Relaxed surfaces of VTi2N3 (P63/mmc)

Miller indices refer to the conventional cell with roughly a = 2.9 Å, c = 15.1 Å. A slab's termination, or an adsorbate's site, needn't be the most stable one. Unless it was free, the lattice is the bulk crystal's, which may come from another functional.

A (10-10) slab (36 N, 24 Ti and 12 V atoms, net moment 1.5 μB), relaxed in r2SCAN:
72
Lattice="2.9157 0 0 0 14.964 0 0 0 32.3754" pbc="T T F"
V 0 11.223 7.705
N 1.458 9.913 8.208
N 1.458 12.533 8.208
Ti 0 8.8 9.106
Ti 0 13.646 9.106
N 1.458 0.016 9.77
N 1.458 7.466 9.77
V 1.458 11.223 9.971
Ti 0 1.161 10.736
Ti 0 6.321 10.736
N 0 9.94 10.727
N 0 12.506 10.727
N 1.458 2.427 11.498
N 1.458 5.055 11.498
Ti 1.458 8.7 11.594
Ti 1.458 13.746 11.594
V 0 3.741 12.287
N 0 0.03 12.371
N 0 7.452 12.371
V 0 11.223 12.462
Ti 1.458 1.251 13.209
Ti 1.458 6.231 13.209
N 1.458 9.967 13.253
N 1.458 12.479 13.253
N 0 2.487 14.069
N 0 4.995 14.069
Ti 0 8.67 14.065
Ti 0 13.776 14.065
N 1.458 0.012 14.94
V 1.458 3.741 14.904
N 1.458 7.47 14.94
V 1.458 11.223 14.947
Ti 0 1.232 15.75
Ti 0 6.25 15.75
N 0 9.961 15.762
N 0 12.485 15.762
N 1.458 2.479 16.613
N 1.458 5.003 16.613
Ti 1.458 8.714 16.625
Ti 1.458 13.732 16.625
V 0 3.741 17.429
N 0 7.494 17.436
N 0 14.952 17.436
V 0 11.223 17.471
Ti 1.458 1.188 18.311
Ti 1.458 6.294 18.311
N 1.458 9.969 18.307
N 1.458 12.477 18.307
N 0 2.485 19.123
N 0 4.997 19.123
Ti 0 8.733 19.166
Ti 0 13.713 19.166
V 1.458 3.741 19.913
N 1.458 7.512 20.005
N 1.458 14.934 20.005
V 1.458 11.223 20.088
Ti 0 1.218 20.781
Ti 0 6.264 20.781
N 0 9.909 20.878
N 0 12.537 20.878
N 1.458 2.458 21.649
N 1.458 5.024 21.649
Ti 1.458 8.643 21.64
Ti 1.458 13.803 21.64
V 0 3.741 22.405
N 0 7.498 22.606
N 0 14.948 22.606
Ti 1.458 1.318 23.269
Ti 1.458 6.164 23.269
N 0 2.431 24.167
N 0 5.051 24.167
V 1.458 3.741 24.67

A (10-13) slab (60 N, 40 Ti and 20 V atoms), relaxed in r2SCAN with the first 46 atoms held:
120
Lattice="5.8313 0 0 -1.4576 16.7722 0 0 0 26.7127" pbc="T T F"
Ti 0 1.793 11.308
Ti 2.916 1.793 11.308
Ti 0.001 12.911 11.276
Ti 2.916 12.911 11.276
N 1.457 0.27 11.479
N 4.372 0.27 11.479
V 1.458 15.548 11.667
V 4.373 15.548 11.667
N 1.458 8.466 11.856
N 4.374 8.466 11.856
N 0 11.07 12.23
N 2.915 11.07 12.23
N 1.457 13.674 12.604
N 4.372 13.674 12.604
V 1.458 6.592 12.793
V 4.373 6.592 12.793
N 0.001 5.097 12.981
N 2.916 5.097 12.981
Ti 1.457 3.575 13.152
Ti 4.372 3.575 13.152
Ti -0.001 9.229 13.184
Ti 2.915 9.229 13.184
N 0 2.114 13.356
N 2.915 2.114 13.356
Ti 1.458 11.77 13.529
Ti 4.374 11.77 13.529
Ti 1.458 0.652 13.56
Ti 4.374 0.652 13.56
N 1.457 15.902 13.732
N 4.372 15.902 13.732
V 0 14.408 13.92
V 2.915 14.408 13.92
N 0.001 7.325 14.109
N 2.916 7.325 14.109
N 1.458 9.929 14.483
N 4.373 9.929 14.483
N -0.001 12.533 14.857
N 2.915 12.533 14.857
V 0 5.451 15.046
V 2.915 5.451 15.046
N 1.458 3.957 15.233
N 4.374 3.957 15.233
Ti -0.001 2.434 15.405
Ti 2.915 2.434 15.405
Ti 1.457 8.088 15.437
Ti 4.372 8.088 15.437
N 1.457 10.422 7.542
N 4.372 10.422 7.542
N 0.001 7.355 8.446
N 2.917 7.355 8.446
V 1.459 8.808 8.502
V 4.375 8.808 8.502
Ti 0.002 11.255 8.479
Ti 2.918 11.255 8.479
Ti 1.459 5.92 8.737
Ti 4.375 5.92 8.737
N -0.001 4.424 8.753
N 2.914 4.424 8.753
Ti 1.455 2.912 9.107
Ti 4.371 2.912 9.107
Ti 1.454 14.119 9.1
Ti 4.37 14.119 9.1
N -0.002 1.398 9.164
N 2.914 1.398 9.164
V 1.457 0.017 9.549
V 4.372 0.017 9.549
N 0.002 9.596 9.684
N 2.918 9.596 9.684
N 1.457 12.256 9.865
N 4.373 12.256 9.865
N 0.001 14.822 10.314
N 2.917 14.822 10.314
V 0 7.717 10.594
V 2.915 7.717 10.594
N 1.458 6.222 10.688
N 4.374 6.222 10.688
Ti 0 4.691 10.911
Ti 2.915 4.691 10.911
Ti 1.457 10.421 10.928
Ti 4.373 10.421 10.928
N 1.457 3.243 11.095
N 4.373 3.243 11.095
N 1.457 0.985 15.623
N 4.372 0.985 15.623
Ti 0.002 10.64 15.78
Ti 2.917 10.64 15.78
Ti 1.457 16.307 15.804
Ti 4.372 16.307 15.804
N -0.002 14.785 16.032
N 2.914 14.785 16.032
V 1.457 13.291 16.13
V 4.373 13.291 16.13
N 1.457 6.175 16.405
N 4.372 6.175 16.405
N 0 8.803 16.788
N 2.916 8.803 16.788
N 1.455 11.412 17.019
N 4.371 11.412 17.019
V 1.458 4.239 17.126
V 4.374 4.239 17.126
N 0.001 2.849 17.537
N 2.916 2.849 17.537
Ti 1.459 1.332 17.604
Ti 4.375 1.332 17.604
Ti -0.001 7.05 17.835
Ti 2.915 7.05 17.835
Ti -0.003 15.079 17.982
Ti 2.913 15.079 17.982
N 1.458 16.582 17.959
N 4.374 16.582 17.959
V -0.001 12.172 18.199
V 2.914 12.172 18.199
Ti 1.454 9.596 18.349
Ti 4.369 9.596 18.349
N 1.456 13.632 18.261
N 4.371 13.632 18.261
N 1.457 7.704 18.858
N 4.372 7.704 18.858
N 0 10.58 19.158
N 2.916 10.58 19.158

A (10-11) slab (60 N, 40 Ti and 20 V atoms), relaxed in r2SCAN with the first 52 atoms held:
120
Lattice="5.8313 0 0 1.4579 15.1756 0 0 0 28.8038" pbc="T T F"
N 2.915 6.537 11.707
N 5.831 6.537 11.707
Ti 1.457 12.86 11.92
Ti 4.373 12.86 11.92
Ti 1.458 5.203 12.336
Ti 4.374 5.203 12.336
V 2.916 10.226 12.33
V 5.831 10.226 12.33
N 2.915 1.337 12.536
N 5.83 1.337 12.536
N 2.915 3.8 12.952
N 5.83 3.8 12.952
N 1.458 8.855 12.952
N 4.374 8.855 12.952
N 2.915 13.915 12.952
N 5.831 13.915 12.952
N 1.458 11.318 13.368
N 4.374 11.318 13.368
V 1.457 2.428 13.575
V 4.373 2.428 13.575
Ti 2.915 7.452 13.568
Ti 5.83 7.452 13.568
Ti 1.458 14.97 13.984
Ti 4.374 14.97 13.984
N 1.458 6.117 14.197
N 4.373 6.117 14.197
Ti 2.915 12.44 14.41
Ti 5.83 12.44 14.41
Ti 2.916 4.782 14.826
Ti 5.832 4.782 14.826
V 1.458 9.806 14.82
V 4.373 9.806 14.82
N 1.457 0.917 15.026
N 4.372 0.917 15.026
N 1.457 3.38 15.442
N 4.372 3.38 15.442
N 2.916 8.435 15.442
N 5.832 8.435 15.442
N 1.458 13.495 15.442
N 4.373 13.495 15.442
N 2.916 10.897 15.858
N 5.832 10.897 15.858
V 2.915 2.008 16.064
V 5.831 2.008 16.064
Ti 1.457 7.032 16.058
Ti 4.372 7.032 16.058
Ti 2.916 14.55 16.474
Ti 5.832 14.55 16.474
N 2.915 5.697 16.687
N 5.831 5.697 16.687
Ti 1.457 12.02 16.9
Ti 4.372 12.02 16.9
V 2.923 10.994 7.68
V 5.839 10.994 7.68
N 1.463 9.619 7.952
N 4.379 9.619 7.952
N 1.467 12.216 8.367
N 4.382 12.216 8.367
Ti 2.927 8.386 8.67
Ti 5.843 8.386 8.67
N 1.46 6.959 9.131
N 4.376 6.959 9.131
Ti 2.929 13.149 9.441
Ti 5.845 13.149 9.441
Ti 2.918 5.683 9.908
Ti 5.834 5.683 9.908
V 1.442 10.643 9.891
V 4.358 10.643 9.891
N 1.462 1.892 10.292
N 4.378 1.892 10.292
N 2.914 9.246 10.447
N 5.83 9.246 10.447
N 1.457 14.32 10.373
N 4.373 14.32 10.373
N 1.461 4.344 10.465
N 4.377 4.344 10.465
N 2.914 11.781 10.866
N 5.83 11.781 10.866
V 2.916 2.873 11.096
V 5.832 2.873 11.096
Ti 1.462 7.88 11.115
Ti 4.378 7.88 11.115
Ti 1.459 0.326 11.285
Ti 4.374 0.326 11.285
Ti 1.458 4.367 17.294
Ti 4.373 4.367 17.294
V 2.907 9.375 17.395
V 5.822 9.375 17.395
N 2.916 0.502 17.49
N 5.832 0.502 17.49
N 2.917 2.991 17.957
N 5.833 2.991 17.957
N 1.456 7.937 17.966
N 4.372 7.937 17.966
N 2.912 13.067 17.953
N 5.827 13.067 17.953
N 1.456 10.56 18.414
N 4.372 10.56 18.414
V 1.463 1.597 18.482
V 4.379 1.597 18.482
Ti 2.92 6.574 18.492
Ti 5.835 6.574 18.492
Ti 1.448 14.183 18.969
Ti 4.364 14.183 18.969
N 1.461 5.281 19.278
N 4.377 5.281 19.278
Ti 2.913 11.671 19.369
Ti 5.828 11.671 19.369
Ti 2.914 3.853 19.743
Ti 5.829 3.853 19.743
N 1.448 0.079 19.958
N 4.363 0.079 19.958
N 1.462 2.62 20.461
N 4.378 2.62 20.461
N 1.46 12.664 20.539
N 4.375 12.664 20.539
V 2.917 1.238 20.769
V 5.832 1.238 20.769
Ti 2.914 13.804 21.34
Ti 5.83 13.804 21.34

A (10-12) slab (36 N, 24 Ti and 12 V atoms, net moment 2 μB), relaxed in r2SCAN with the first 36 atoms held:
72
Lattice="2.9157 0 0 0 15.7932 0 0 0 30.2514" pbc="T T F"
Ti 0 1.005 11.726
N 1.458 2.422 12.135
N 1.458 7.689 12.136
N 0 10.319 12.135
N 1.458 12.949 12.135
Ti 0 3.839 12.544
N 1.458 5.322 12.934
V 0 6.774 13.332
Ti 1.458 9.44 13.319
Ti 0 12.005 13.344
V 1.458 14.671 13.331
N 0 0.33 13.729
Ti 1.458 1.813 14.118
N 0 3.23 14.528
N 0 8.496 14.528
N 1.458 11.126 14.528
N 0 13.756 14.527
Ti 1.458 4.646 14.937
N 0 6.13 15.327
V 1.458 7.582 15.724
Ti 0 10.247 15.712
Ti 1.458 12.813 15.736
V 0 15.478 15.724
N 1.458 1.137 16.121
Ti 0 2.62 16.511
N 1.458 4.037 16.92
N 1.458 9.303 16.921
N 0 11.934 16.92
N 1.458 14.564 16.92
Ti 0 5.454 17.329
N 1.458 6.937 17.719
V 1.458 0.492 18.116
V 0 8.389 18.117
Ti 1.458 11.054 18.104
Ti 0 13.62 18.128
N 0 1.944 18.514
N 1.458 11.641 7.576
Ti 0 10.699 8.378
Ti 1.458 7.817 8.674
V 1.458 13.106 8.768
N 0 14.527 8.91
Ti 1.458 0.111 9.404
N 0 1.582 9.63
N 1.458 9.514 9.637
N 0 6.924 9.672
N 0 12.15 9.815
Ti 1.458 2.989 10.212
N 0 4.422 10.533
V 1.458 5.93 10.891
Ti 0 8.629 10.938
Ti 1.458 11.146 10.928
V 0 13.87 10.998
N 1.458 15.33 11.298
Ti 1.458 3.42 18.914
N 0 4.815 19.329
N 0 10.132 19.296
N 0 15.394 19.329
N 1.458 12.776 19.382
Ti 1.458 6.228 19.687
N 0 7.696 20.107
V 0 1.399 20.332
V 1.458 9.157 20.414
Ti 1.458 14.448 20.647
Ti 0 11.92 20.732
N 1.458 2.683 20.949
Ti 0 4.179 21.23
N 0 13.645 21.574
N 1.458 10.868 21.688
N 1.458 5.6 21.779
Ti 0 7.091 22.008
N 1.458 8.404 22.519
V 0 9.807 22.591
